Relaxed crystal structures

RbCrTe2 (P-3m1), relaxed in r2SCAN+rVV10:
{"group": "P-3m1", "cell": {"a": 4.134, "c": 8.278}, "sites": [["Rb", "1a", 0, 0, 0], ["Cr", "1b", 0, 0, 0.5], ["Te", "2d", "1/3", "2/3", 0.326]]}

CrTe (P63/mmc), relaxed in r2SCAN+rVV10:
{"group": "P6_3/mmc", "cell": {"a": 4.106, "c": 6.403}, "sites": [["Cr", "2a", 0, 0, 0], ["Te", "2c", "1/3", "2/3", 0.25]]}

CsMnCrTe2 (I-4m2), relaxed in r2SCAN+rVV10:
{"group": "I-4m2", "cell": {"a": 4.427, "c": 15.704}, "sites": [["Cs", "2a", 0, 0, 0], ["Cr", "2c", 0, 0.5, 0.25], ["Mn", "2d", 0, 0.5, 0.75], ["Te", "4e", 0, 0, 0.3543]]}

RbMnCrTe2 (I-4m2), relaxed in r2SCAN+rVV10:
{"group": "I-4m2", "cell": {"a": 4.378, "c": 15.222}, "sites": [["Rb", "2a", 0, 0, 0], ["Cr", "2c", 0, 0.5, 0.25], ["Mn", "2d", 0, 0.5, 0.75], ["Te", "4e", 0, 0, 0.3594]]}

KMnCrTe2 (I-4m2), relaxed in r2SCAN+rVV10:
{"group": "I-4m2", "cell": {"a": 4.333, "c": 14.945}, "sites": [["K", "2a", 0, 0, 0], ["Cr", "2c", 0, 0.5, 0.25], ["Mn", "2d", 0, 0.5, 0.75], ["Te", "4e", 0, 0, 0.363]]}

FeCr2Te4 (C2/m), relaxed in r2SCAN+rVV10:
{"group": "I2/m", "cell": {"a": 6.928, "b": 4.072, "c": 11.841, "beta": 89.62}, "sites": [["Fe", "2a", 0, 0, 0], ["Cr", "4i", 0.9909, 0, 0.2511], ["Te", "4i", 0.3328, 0, 0.3728], ["Te", "4i", 0.3365, 0, 0.8757]]}

MnCrTe2 (P-3m1), relaxed in r2SCAN+rVV10:
{"group": "P-3m1", "cell": {"a": 4.107, "c": 6.452}, "sites": [["Cr", "1a", 0, 0, 0], ["Mn", "1b", 0, 0, 0.5], ["Te", "2d", "1/3", "2/3", 0.2465]]}
